Relaxed structures from a DFT study of interstitial H in amorphous In-Ga-Zn oxide (In:Ga:Zn = 2:3:1)

They can include metastable forms and reference structures, such as a clean host or a free molecule. Learned potentials proposed many of the starting structures, and made any amorphous part.

A periodic cell (Ga36HIn24O102Zn12, charge +1), relaxed in r2SCAN:
175
Lattice="13.0269 0 0 0 13.0269 0 0 0 13.0269" pbc="T T T"
O 0.744 0.56 0.044
O 9.482 1.734 0.045
O 6.482 6.317 0.054
Ga 3.85 9.725 0.149
Ga 9.524 8.763 0.195
O 11.233 9.603 0.368
O 5.514 10.64 0.473
Ga 9.928 0.057 0.581
O 3.253 7.985 0.555
O 3.248 0.202 0.668
Ga 1.904 11.96 0.824
O 8.444 12.07 0.907
Ga 4.825 12.351 1.025
In 4.263 3.949 1.08
O 5.96 2.559 1.199
Zn 6.768 9.239 1.217
In 9.963 3.373 1.323
O 12.04 2.916 1.415
O 2.392 3.123 1.369
O 0.607 6.374 1.443
Ga 12.665 4.746 1.481
O 3.36 10.938 1.762
In 12.732 0.952 1.898
Ga 6.595 6.26 1.889
O 9.325 8.169 1.917
O 0.443 11.778 1.965
O 10.765 0.356 2.23
O 10.845 5.158 2.212
In 12.355 10.01 2.156
Zn 3.853 7.338 2.259
O 5.86 7.927 2.362
O 6.003 12.953 2.364
O 5.295 5.064 2.462
Ga 7.544 11.888 2.521
O 8.15 5.587 2.55
Ga 6.652 1.703 2.668
O 8.514 2.518 2.682
Ga 9.731 6.56 2.815
O 0.87 8.965 3.011
O 7.453 10.087 2.97
Ga 1.81 3.104 3.103
O 0.494 4.38 3.248
O 2.969 5.919 3.19
O 1.109 1.387 3.353
In 1.091 6.841 3.444
O 10.732 10.315 3.428
In 2.596 10.263 3.529
Ga 9.122 9.355 3.64
O 3.559 8.459 3.849
O 8.114 12.897 3.9
In 9.742 1.167 3.999
Zn 5.567 9.224 3.995
In 7.829 4.079 4.084
Ga 4.377 5.038 4.144
O 12.163 6.579 4.077
O 6.144 2.636 4.154
O 3.301 3.419 4.234
In 11.733 4.545 4.346
O 9.612 7.668 4.338
O 4.628 10.845 4.518
O 11.188 2.518 4.639
O 9.642 4.9 4.913
O 6.306 5.278 4.939
O 1.531 11.183 4.966
In 1.158 0.2 5.1
Zn 11.549 7.986 5.103
Zn 11.224 11.238 5.051
O 3.317 0.484 5.219
O 8.713 10.085 5.433
O 8.494 2.387 5.509
Ga 3.355 7.755 5.562
Ga 4.611 12.285 5.586
Ga 3.196 2.259 5.655
O 1.452 7.356 5.675
O 9.955 12.712 5.73
O 4.066 5.991 5.767
O 5.325 8.293 5.836
In 7.978 12.053 5.924
O 12.435 12.576 5.895
Zn 9.247 6.436 5.995
O 11.987 9.635 6.017
O 6.177 0.101 6.05
O 1.408 2.068 6.153
In 6.552 2.142 6.185
Ga 6.117 6.603 6.214
In 10.156 3.21 6.427
O 12.104 4.36 6.628
In 1.018 9.951 6.569
O 7.754 7.394 6.683
O 2.992 9.198 6.727
O 10.863 7.19 6.82
O 4.531 2.697 6.862
Ga 7.942 9.187 6.877
O 1.927 4.592 7.041
Ga 11.153 0.08 7.095
Ga 0.562 3.362 7.137
Ga 4.768 9.681 7.132
O 6.553 10.382 7.124
Ga 1.471 6.372 7.226
O 4.285 11.591 7.384
In 3.999 4.856 7.62
O 10.924 1.75 7.734
O 9.445 4.731 7.757
O 5.902 5.76 7.875
In 11.046 8.983 7.88
O 1.228 11.64 7.883
O 7.117 2.764 8.147
O 8.108 12.593 8.072
O 3.029 6.682 8.195
In 11.312 5.738 8.263
O 9.107 9.536 8.305
O 11.179 11.813 8.492
Zn 6.154 11.883 8.47
Ga 2.908 12.085 8.517
Ga 4.484 1.898 8.648
O 0.281 6.568 8.604
O 12.969 9.419 8.569
O 2.856 0.941 8.652
O 4.865 8.888 8.848
O 0.329 2.836 8.892
Ga 8.222 4.03 8.931
Ga 12.899 11.486 9.148
O 5.599 0.61 9.188
O 4.106 3.568 9.265
Zn 11.15 2.476 9.481
Ga 6.361 6.377 9.546
In 9.174 11.398 9.452
In 7.609 1.155 9.554
Ga 1.422 1.544 9.622
O 10.923 7.499 9.599
Ga 3.594 7.751 9.558
Ga 0.222 8.021 9.807
O 9.221 2.701 9.895
H 1.353 5.736 9.871
O 0.336 0.107 10.081
O 11.464 4.674 10.053
O 7.222 7.933 10.07
O 3.1 11.316 10.105
O 7.615 5.207 10.201
Zn 9.164 8.297 10.239
O 6.783 10.883 10.16
O 2.054 8.488 10.297
Ga 5.966 9.284 10.336
O 4.654 6.36 10.393
O 1.617 5.358 10.738
O 10.068 10.046 10.813
Ga 1.906 10.272 10.899
O 0.014 10.635 10.859
O 8.574 12.81 10.891
In 3.472 4.303 11.028
In 0.079 3.764 11.083
O 1.838 2.551 11.15
O 11.8 2.117 11.258
O 7.09 2.383 11.313
In 11.253 6.247 11.509
O 12.954 7.549 11.564
O 4.688 8.868 11.602
Ga 12.526 0.525 11.709
Ga 8.849 2.781 11.717
Ga 11.462 10.582 11.856
Zn 8.054 5.809 12.099
O 9.526 7.26 12.076
In 7.287 11.603 12.138
O 4.276 2.798 12.261
Zn 4.781 6.986 12.363
O 11.239 12.375 12.407
Ga 5.852 1.839 12.51
O 5.814 0.031 12.569
O 9.256 4.36 12.582
O 12.51 4.976 12.639
In 1.567 6.721 12.706
O 2.189 10.498 12.661
O 3.422 5.468 12.774
O 7.943 9.575 12.768
Zn 2.462 1.78 12.904

A periodic cell (Ga36HIn24O102Zn12, charge +1), relaxed in HSE06:
175
Lattice="13.0269 0 0 0 13.0269 0 0 0 13.0269" pbc="T T T"
O 9.492 1.727 0.043
O 0.736 0.58 0.061
O 6.491 6.331 0.065
Ga 9.53 8.758 0.196
Ga 3.849 9.709 0.156
O 11.239 9.605 0.361
O 5.496 10.633 0.497
Ga 9.94 0.06 0.588
O 3.249 7.965 0.551
O 3.252 0.171 0.669
Ga 1.915 11.932 0.845
O 8.45 12.085 0.895
Ga 4.838 12.346 1.023
In 4.267 3.942 1.065
O 5.953 2.561 1.187
Zn 6.779 9.259 1.227
In 9.952 3.369 1.319
O 12.018 2.92 1.409
O 2.419 3.108 1.387
O 0.613 6.353 1.435
Ga 12.634 4.75 1.479
O 3.334 10.911 1.78
In 12.728 0.965 1.896
Ga 6.582 6.265 1.898
O 9.335 8.167 1.914
O 0.427 11.772 1.94
In 12.355 10.012 2.148
O 10.772 0.369 2.234
O 10.825 5.157 2.22
Zn 3.851 7.336 2.267
O 5.255 5.087 2.444
O 5.86 7.937 2.37
O 6.022 12.966 2.353
Ga 7.563 11.904 2.513
O 8.128 5.601 2.576
Ga 6.648 1.722 2.661
O 8.508 2.53 2.682
Ga 9.715 6.562 2.813
O 0.853 8.958 3.006
O 7.487 10.106 2.955
Ga 1.806 3.105 3.105
O 0.472 4.359 3.233
O 2.95 5.932 3.21
O 1.094 1.389 3.353
In 1.081 6.841 3.435
O 10.756 10.307 3.436
In 2.582 10.249 3.543
Ga 9.136 9.368 3.639
O 3.544 8.458 3.857
O 8.137 12.896 3.897
In 9.736 1.182 3.998
Zn 5.536 9.215 4.005
In 7.827 4.085 4.096
Ga 4.36 5.04 4.144
O 12.178 6.562 4.09
O 6.154 2.64 4.157
O 3.292 3.419 4.239
In 11.728 4.546 4.348
O 9.632 7.68 4.327
O 4.617 10.846 4.524
O 11.164 2.534 4.637
O 9.635 4.904 4.921
O 6.294 5.29 4.92
O 1.52 11.189 4.96
In 1.165 0.208 5.094
Zn 11.563 7.979 5.108
Zn 11.242 11.234 5.067
O 3.319 0.485 5.231
O 8.699 10.096 5.427
O 8.488 2.402 5.508
Ga 3.339 7.744 5.565
Ga 4.615 12.283 5.59
Ga 3.2 2.26 5.659
O 1.458 7.323 5.672
O 9.968 12.716 5.728
O 4.062 5.981 5.773
O 5.301 8.286 5.844
In 7.996 12.061 5.916
O 12.45 12.592 5.9
O 6.19 0.094 6.028
Zn 9.251 6.46 5.981
O 12.005 9.628 6.037
O 1.414 2.069 6.148
In 6.556 2.128 6.183
Ga 6.109 6.604 6.205
In 10.149 3.218 6.423
O 12.111 4.353 6.625
In 1.019 9.983 6.581
O 7.745 7.41 6.653
O 2.973 9.199 6.718
O 10.87 7.179 6.823
O 4.538 2.692 6.863
Ga 7.941 9.198 6.876
Ga 11.163 0.099 7.087
Ga 0.565 3.354 7.139
O 1.933 4.579 7.069
Ga 4.753 9.678 7.132
O 6.54 10.369 7.127
Ga 1.472 6.356 7.225
O 4.277 11.591 7.383
In 4.002 4.863 7.628
O 10.912 1.763 7.722
O 9.463 4.712 7.774
O 5.896 5.771 7.867
In 11.058 8.95 7.891
O 1.235 11.635 7.907
O 7.142 2.754 8.135
O 8.111 12.579 8.062
O 3.026 6.678 8.193
In 11.318 5.729 8.259
O 9.132 9.55 8.281
Zn 6.164 11.867 8.477
O 11.192 11.856 8.502
Ga 2.915 12.099 8.526
Ga 4.481 1.903 8.644
O 0.281 6.578 8.596
O 12.956 9.425 8.582
O 2.854 0.952 8.67
O 0.323 2.824 8.887
Ga 8.231 4.019 8.938
O 4.852 8.903 8.851
O 5.608 0.617 9.158
Ga 12.898 11.497 9.161
O 4.113 3.575 9.267
In 9.204 11.407 9.429
In 7.608 1.149 9.54
Zn 11.143 2.478 9.476
Ga 6.363 6.375 9.539
Ga 3.601 7.746 9.544
Ga 1.414 1.55 9.633
O 10.899 7.482 9.59
Ga 0.275 8.029 9.793
O 9.214 2.694 9.911
H 1.34 5.72 9.888
O 0.35 0.107 10.101
O 11.479 4.69 10.053
O 7.218 7.935 10.054
O 3.097 11.346 10.116
O 7.609 5.204 10.192
Zn 9.161 8.306 10.241
O 6.768 10.877 10.177
O 2.077 8.517 10.271
Ga 5.958 9.279 10.339
O 4.66 6.372 10.38
O 1.603 5.343 10.748
O 10.083 10.059 10.793
Ga 1.917 10.29 10.901
O 0.022 10.644 10.865
O 8.569 12.798 10.858
In 3.437 4.264 11.028
In 0.056 3.765 11.102
O 11.812 2.11 11.245
O 1.822 2.562 11.159
O 7.08 2.35 11.306
In 11.283 6.286 11.479
O 12.997 7.545 11.544
O 4.702 8.863 11.62
Ga 12.534 0.527 11.719
Ga 8.825 2.762 11.727
Ga 11.464 10.588 11.853
Zn 8.058 5.808 12.099
O 9.548 7.259 12.075
In 7.306 11.607 12.124
O 4.267 2.779 12.259
Zn 4.79 6.971 12.347
O 11.245 12.377 12.409
Ga 5.842 1.824 12.505
O 5.828 0.018 12.573
O 9.196 4.329 12.612
O 12.467 4.983 12.638
In 1.581 6.711 12.718
O 2.203 10.491 12.661
O 3.425 5.448 12.751
O 7.961 9.59 12.773
Zn 2.458 1.764 12.923

A periodic cell (Ga36HIn24O102Zn12, charge -1), relaxed in r2SCAN:
175
Lattice="13.0269 0 0 0 13.0269 0 0 0 13.0269" pbc="T T T"
O 0.76 0.537 0.043
O 9.493 1.729 0.044
O 6.5 6.272 0.076
Ga 9.557 8.758 0.246
Ga 3.866 9.74 0.193
O 11.253 9.616 0.441
O 3.19 8.021 0.529
Ga 9.909 0.045 0.575
O 5.529 10.646 0.581
O 3.243 0.215 0.764
Ga 1.906 11.955 0.877
O 8.414 12.081 0.94
In 4.309 3.973 1.109
Ga 4.813 12.354 1.115
O 5.962 2.562 1.214
Zn 6.796 9.203 1.225
O 2.424 3.114 1.347
In 9.974 3.379 1.312
O 0.562 6.368 1.341
Ga 12.613 4.754 1.416
O 12.038 2.889 1.454
O 3.343 10.939 1.84
In 12.697 0.905 1.864
Ga 6.63 6.197 1.908
O 9.354 8.162 1.971
O 0.404 11.773 1.96
O 10.742 0.314 2.23
O 10.858 5.157 2.202
Zn 3.916 7.38 2.171
In 12.368 9.998 2.247
O 5.919 7.872 2.335
O 6.011 12.985 2.434
O 8.204 5.536 2.523
O 5.416 4.966 2.641
Ga 7.537 11.882 2.563
Ga 6.657 1.744 2.699
O 8.529 2.467 2.681
O 2.96 5.866 2.857
Ga 9.759 6.538 2.879
Ga 1.742 3.044 3.031
O 0.93 8.962 3.036
O 7.433 10.068 3.004
O 0.511 4.401 3.185
O 1.067 1.345 3.33
In 1.09 6.821 3.336
O 10.716 10.31 3.479
In 2.678 10.215 3.648
Ga 9.113 9.333 3.691
O 3.724 8.425 3.792
O 8.162 12.839 3.947
In 9.777 1.128 4.021
Ga 4.103 5.003 3.994
Zn 5.66 9.231 4.001
In 7.951 4.047 4.081
O 12.165 6.631 4.062
O 6.177 2.712 4.19
O 3.201 3.37 4.197
In 11.815 4.535 4.34
O 9.525 7.636 4.397
O 11.263 2.443 4.634
O 4.693 10.86 4.555
O 9.816 4.844 4.854
O 1.478 11.175 4.963
In 1.117 0.197 5.1
O 3.298 0.476 5.194
Zn 11.464 7.955 5.163
Zn 11.127 11.214 5.165
O 1.871 6.826 5.331
O 7.258 5.418 5.41
O 8.542 2.332 5.518
Ga 3.531 7.659 5.511
O 8.675 10.1 5.469
O 4.45 5.829 5.595
Ga 4.622 12.318 5.608
Ga 3.179 2.243 5.658
O 5.433 8.25 5.832
O 9.955 12.724 5.82
Zn 9.061 6.301 6.023
In 7.966 12.082 5.985
O 12.443 12.557 5.981
O 6.175 0.162 6.054
O 1.397 2.079 6.146
O 11.816 9.644 6.096
In 6.584 2.205 6.208
Ga 6.266 6.609 6.316
In 10.218 3.192 6.393
O 3.079 9.23 6.468
O 12.151 4.356 6.596
In 0.97 9.921 6.568
O 10.755 7.122 6.808
H 0.728 8.173 6.847
O 4.513 2.703 6.852
O 7.79 7.476 7.041
Ga 7.953 9.249 6.972
O 1.945 4.654 7.065
Ga 1.422 6.496 7.118
Ga 4.773 9.702 7.069
O 6.538 10.441 7.142
Ga 11.178 0.117 7.168
Ga 0.613 3.405 7.155
O 4.262 11.615 7.384
In 3.977 4.871 7.586
O 9.443 4.669 7.731
O 10.942 1.795 7.78
O 5.844 5.768 7.928
O 3.1 6.826 7.916
In 10.986 8.858 7.945
O 1.223 11.503 7.962
O 8.085 12.608 8.134
O 7.086 2.777 8.176
In 11.292 5.703 8.232
O 9.116 9.638 8.383
O 0.224 6.572 8.539
Zn 6.122 11.89 8.524
Ga 2.888 12.078 8.53
O 2.833 0.938 8.617
O 11.17 11.923 8.605
Ga 4.452 1.924 8.658
O 4.821 8.956 8.828
O 12.743 9.456 8.839
O 0.373 2.87 8.89
Ga 8.223 4.032 8.931
O 5.562 0.631 9.21
Ga 12.86 11.419 9.222
O 4.079 3.598 9.271
Ga 3.571 7.729 9.429
Zn 11.148 2.556 9.527
In 9.231 11.448 9.521
In 7.58 1.157 9.577
Ga 1.411 1.546 9.62
Ga 6.36 6.4 9.56
O 10.702 7.366 9.593
Ga 0.319 7.944 9.791
O 9.188 2.692 9.92
O 11.451 4.631 10.005
O 0.344 0.104 10.055
O 7.168 7.957 10.145
O 3.14 11.347 10.131
O 7.616 5.222 10.198
O 2.091 8.528 10.23
O 6.729 10.909 10.206
O 4.614 6.427 10.347
Zn 9.102 8.321 10.294
Ga 5.907 9.312 10.333
O 10.087 10.049 10.892
Ga 1.935 10.301 10.919
O 8.541 12.817 10.95
In 0.157 3.872 11.033
O 1.654 5.388 10.975
O 0.082 10.758 11.017
O 1.85 2.513 11.147
In 3.42 4.309 11.07
O 11.887 2.155 11.257
O 7.053 2.357 11.334
In 11.234 6.27 11.448
O 12.931 7.57 11.534
Ga 12.549 0.534 11.69
Ga 8.805 2.765 11.737
O 4.748 8.903 11.692
Ga 11.499 10.578 11.92
Zn 8.07 5.823 12.106
O 9.521 7.266 12.131
In 7.259 11.587 12.18
O 4.261 2.776 12.274
Zn 4.837 7.006 12.329
O 11.236 12.397 12.413
Ga 5.813 1.817 12.529
O 5.786 0.013 12.632
O 9.175 4.329 12.614
O 12.271 4.891 12.617
In 1.621 6.688 12.649
O 2.262 10.55 12.673
O 3.65 5.485 12.839
O 7.975 9.582 12.811
Zn 2.475 1.763 12.894

A periodic cell (Ga36HIn24O102Zn12, charge -1), relaxed in HSE06:
175
Lattice="13.0269 0 0 0 13.0269 0 0 0 13.0269" pbc="T T T"
O 9.497 1.722 0.044
O 0.751 0.551 0.056
O 6.511 6.285 0.088
Ga 9.556 8.757 0.239
Ga 3.858 9.719 0.188
O 11.251 9.618 0.431
O 3.188 7.992 0.518
Ga 9.921 0.049 0.586
O 5.504 10.633 0.591
O 3.248 0.177 0.752
Ga 1.913 11.924 0.886
O 8.424 12.088 0.931
In 4.32 3.945 1.096
Ga 4.828 12.343 1.103
O 5.97 2.557 1.202
Zn 6.795 9.217 1.231
In 9.967 3.372 1.309
O 0.563 6.353 1.348
O 12.019 2.892 1.446
O 2.455 3.089 1.372
Ga 12.586 4.759 1.423
O 3.316 10.907 1.843
In 12.698 0.914 1.864
Ga 6.608 6.198 1.916
O 0.394 11.767 1.938
O 9.348 8.16 1.958
O 10.752 0.327 2.236
O 10.834 5.158 2.208
Zn 3.902 7.382 2.181
In 12.362 10.004 2.231
O 5.909 7.876 2.338
O 6.028 12.993 2.417
O 8.174 5.541 2.548
O 5.364 4.982 2.622
Ga 7.552 11.893 2.555
Ga 6.664 1.755 2.695
O 8.532 2.479 2.684
O 2.925 5.894 2.896
Ga 9.73 6.54 2.863
Ga 1.738 3.042 3.037
O 0.905 8.964 3.035
O 7.451 10.082 2.995
O 0.487 4.375 3.178
O 1.054 1.344 3.334
In 1.073 6.835 3.346
O 10.725 10.304 3.471
In 2.667 10.21 3.649
Ga 9.118 9.342 3.684
O 3.705 8.432 3.8
O 8.178 12.844 3.939
In 9.775 1.14 4.021
Ga 4.075 5.01 3.998
Zn 5.641 9.233 4.005
In 7.962 4.048 4.101
O 12.182 6.611 4.086
O 6.196 2.714 4.191
O 3.191 3.372 4.208
In 11.81 4.536 4.349
O 9.539 7.644 4.377
O 4.683 10.871 4.54
O 11.242 2.458 4.636
O 9.817 4.841 4.869
O 1.489 11.182 4.964
In 1.128 0.202 5.099
O 3.301 0.478 5.208
Zn 11.464 7.949 5.164
Zn 11.135 11.211 5.165
O 7.255 5.435 5.396
O 1.846 6.862 5.361
O 8.541 2.341 5.522
Ga 3.523 7.665 5.516
O 8.664 10.112 5.461
O 4.433 5.831 5.597
Ga 4.622 12.311 5.613
Ga 3.183 2.244 5.665
O 5.428 8.246 5.83
O 9.962 12.726 5.814
O 6.185 0.155 6.03
Zn 9.059 6.32 6.008
In 7.978 12.09 5.975
O 12.448 12.579 5.961
O 1.405 2.077 6.15
O 11.817 9.643 6.098
In 6.588 2.188 6.205
Ga 6.266 6.615 6.312
In 10.216 3.197 6.394
O 3.095 9.233 6.475
O 12.159 4.351 6.598
In 0.986 9.935 6.562
O 10.755 7.12 6.813
O 4.521 2.699 6.856
H 0.739 8.229 6.902
O 7.789 7.492 7.02
Ga 7.958 9.262 6.969
O 1.959 4.644 7.075
Ga 1.439 6.478 7.132
Ga 4.779 9.695 7.082
O 6.534 10.435 7.142
Ga 11.188 0.131 7.152
Ga 0.619 3.401 7.158
O 4.262 11.618 7.387
In 3.987 4.875 7.595
O 9.463 4.655 7.748
O 10.941 1.802 7.768
O 5.843 5.779 7.922
O 3.103 6.814 7.935
In 10.996 8.851 7.934
O 1.221 11.497 7.967
O 8.086 12.599 8.122
O 7.114 2.769 8.16
In 11.297 5.704 8.228
O 9.137 9.649 8.364
O 0.221 6.593 8.519
Zn 6.13 11.881 8.535
Ga 2.885 12.081 8.53
O 2.831 0.94 8.634
O 11.181 11.952 8.599
Ga 4.444 1.925 8.658
O 4.823 8.959 8.838
O 0.379 2.866 8.889
Ga 8.233 4.025 8.936
O 12.706 9.467 8.87
O 5.575 0.644 9.187
Ga 12.857 11.423 9.224
O 4.078 3.6 9.275
Ga 3.575 7.734 9.433
Zn 11.148 2.566 9.52
In 9.257 11.458 9.494
In 7.584 1.154 9.56
Ga 1.405 1.548 9.63
Ga 6.361 6.4 9.557
O 10.71 7.365 9.586
Ga 0.324 7.958 9.779
O 9.187 2.688 9.93
O 11.472 4.648 10.003
O 0.349 0.104 10.066
O 7.175 7.956 10.132
O 3.121 11.36 10.131
O 7.611 5.217 10.19
O 2.091 8.546 10.204
O 6.709 10.902 10.223
O 4.623 6.437 10.34
Zn 9.114 8.329 10.287
Ga 5.909 9.3 10.344
O 10.085 10.071 10.882
Ga 1.93 10.306 10.917
O 8.538 12.806 10.912
O 1.65 5.36 11.014
O 0.079 10.768 11.021
In 0.142 3.867 11.054
In 3.399 4.269 11.078
O 11.897 2.153 11.245
O 1.839 2.513 11.156
O 7.053 2.329 11.326
In 11.257 6.291 11.433
O 12.958 7.557 11.521
Ga 12.555 0.537 11.695
Ga 8.793 2.75 11.743
O 4.753 8.889 11.699
Ga 11.493 10.59 11.916
Zn 8.075 5.821 12.106
O 9.539 7.266 12.123
In 7.286 11.59 12.164
O 4.258 2.742 12.271
Zn 4.84 6.981 12.321
O 11.239 12.404 12.417
Ga 5.817 1.799 12.523
O 9.135 4.304 12.637
O 12.249 4.902 12.621
O 5.809 13.024 12.632
In 1.617 6.667 12.664
O 2.263 10.534 12.669
O 3.666 5.446 12.829
O 7.982 9.595 12.814
Zn 2.473 1.744 12.91

A periodic cell (Ga36HIn24O102Zn12, charge +1), relaxed in r2SCAN:
175
Lattice="13.0269 0 0 0 13.0269 0 0 0 13.0269" pbc="T T T"
O 0.778 0.551 0.019
Ga 3.839 9.65 0.136
O 6.636 6.591 0.199
Ga 9.561 8.749 0.213
In 2.244 6.03 0.373
O 11.256 9.625 0.364
Ga 9.932 0.069 0.537
O 5.493 10.507 0.531
O 3.443 7.866 0.596
O 3.254 0.148 0.726
Ga 1.906 11.907 0.834
O 8.447 12.099 0.884
Ga 4.81 12.232 1.071
O 6.175 2.354 1.249
In 4.555 3.668 1.215
Zn 6.799 9.165 1.243
O 2.481 3.249 1.308
In 9.969 3.398 1.263
O 0.51 6.418 1.318
O 12.055 2.914 1.431
Ga 12.532 4.799 1.399
In 12.714 0.917 1.824
O 3.33 10.868 1.786
O 9.404 8.171 1.943
O 0.419 11.778 1.94
Ga 6.632 6.255 2.01
O 10.768 0.316 2.197
O 10.818 5.147 2.189
In 12.327 10.029 2.169
Zn 4.039 7.487 2.356
O 5.955 12.835 2.412
O 8.207 5.545 2.526
Ga 7.556 11.868 2.486
O 5.973 7.923 2.568
O 8.633 2.53 2.691
O 5.376 5.004 2.666
Ga 6.814 1.529 2.822
O 2.864 5.974 2.815
Ga 9.767 6.559 2.868
Ga 1.72 3.092 2.98
O 0.871 8.994 2.992
O 7.478 10.099 2.979
O 0.5 4.455 3.17
O 1.093 1.382 3.268
In 0.996 6.908 3.377
O 10.715 10.315 3.454
In 2.61 10.244 3.587
Ga 9.108 9.353 3.657
O 8.052 0.054 3.776
O 3.548 8.433 3.92
In 9.837 1.187 3.971
Ga 4.021 5.06 3.963
O 12.05 6.64 3.953
O 6.203 2.664 4.149
In 7.927 4.054 4.067
Zn 5.617 9.255 4.101
O 3.18 3.406 4.155
In 11.784 4.533 4.321
O 9.477 7.665 4.378
O 4.609 10.825 4.596
O 11.308 2.466 4.669
O 9.783 4.853 4.875
O 1.496 11.217 4.941
In 1.119 0.226 5.039
O 3.304 0.514 5.146
Zn 11.422 7.953 5.104
Zn 11.19 11.21 5.097
O 7.137 5.467 5.324
O 8.662 10.177 5.433
O 8.541 2.327 5.524
O 1.552 7.109 5.531
Ga 3.164 2.275 5.63
O 4.257 5.893 5.582
Ga 3.371 7.698 5.627
Ga 4.593 12.33 5.587
O 9.961 12.748 5.686
O 5.272 8.28 5.91
In 7.97 12.159 5.909
O 12.444 12.537 5.919
O 6.163 0.167 5.997
Zn 8.996 6.337 5.97
O 11.949 9.592 6.022
O 1.38 2.056 6.11
In 6.572 2.22 6.189
Ga 6.204 6.663 6.293
In 10.194 3.214 6.394
O 12.169 4.392 6.586
In 0.937 10.05 6.578
O 10.724 7.148 6.743
O 2.885 9.208 6.671
O 4.504 2.72 6.836
O 7.741 7.534 6.942
Ga 7.917 9.309 6.924
O 1.987 4.534 6.994
Ga 11.167 0.141 7.077
Ga 0.571 3.341 7.133
Ga 4.676 9.731 7.115
O 6.476 10.448 7.119
Ga 1.441 6.286 7.172
O 4.218 11.63 7.36
In 4.015 4.833 7.602
O 11.005 1.811 7.735
O 9.406 4.696 7.716
O 5.846 5.783 7.898
In 10.97 8.869 7.888
O 1.218 11.646 7.931
O 3.053 6.726 8.024
O 8.113 12.636 8.053
O 7.058 2.792 8.167
In 11.251 5.726 8.166
O 9.116 9.662 8.309
O 0.186 6.655 8.427
Zn 6.152 11.893 8.474
O 11.18 11.926 8.507
Ga 2.894 12.123 8.547
O 2.854 0.972 8.634
Ga 4.485 1.919 8.649
O 12.857 9.458 8.577
O 4.764 8.918 8.816
O 0.404 2.904 8.899
Ga 8.198 4.046 8.922
O 5.591 0.612 9.169
Ga 12.869 11.522 9.172
O 4.124 3.583 9.297
In 9.245 11.468 9.439
In 7.605 1.16 9.533
Zn 11.207 2.583 9.495
Ga 6.343 6.402 9.546
O 10.634 7.362 9.501
Ga 3.551 7.698 9.519
Ga 1.433 1.58 9.634
Ga 0.316 8.011 9.664
O 9.218 2.712 9.868
O 11.539 4.641 9.933
O 0.346 0.142 10.067
O 7.131 7.97 10.117
O 3.113 11.35 10.133
O 7.592 5.226 10.208
Zn 9.065 8.346 10.242
O 2.021 8.508 10.219
O 6.743 10.893 10.152
Ga 5.865 9.33 10.281
O 4.624 6.376 10.385
O 10.074 10.067 10.81
Ga 1.915 10.284 10.892
O 0.038 10.685 10.874
O 8.564 12.813 10.886
In 0.201 3.918 11.125
In 3.544 4.201 11.144
O 1.891 2.534 11.16
O 11.911 2.215 11.255
O 7.083 2.324 11.316
O 12.575 7.673 11.323
O 1.79 5.326 11.435
In 11.013 6.126 11.364
O 4.614 8.877 11.551
Ga 12.547 0.587 11.687
Ga 8.831 2.78 11.683
Ga 11.473 10.599 11.845
H 0.19 7.55 12.033
Zn 8.015 5.857 12.135
O 9.462 7.295 12.064
In 7.33 11.531 12.119
O 4.339 2.596 12.327
Zn 4.968 7.034 12.316
O 11.255 12.413 12.371
Ga 5.923 1.662 12.53
O 9.198 4.376 12.527
O 12.153 4.933 12.607
O 5.81 12.898 12.59
O 2.183 10.426 12.672
O 7.982 9.584 12.818
Zn 2.511 1.728 12.896
O 4.127 5.268 12.934
O 9.521 1.753 13.024
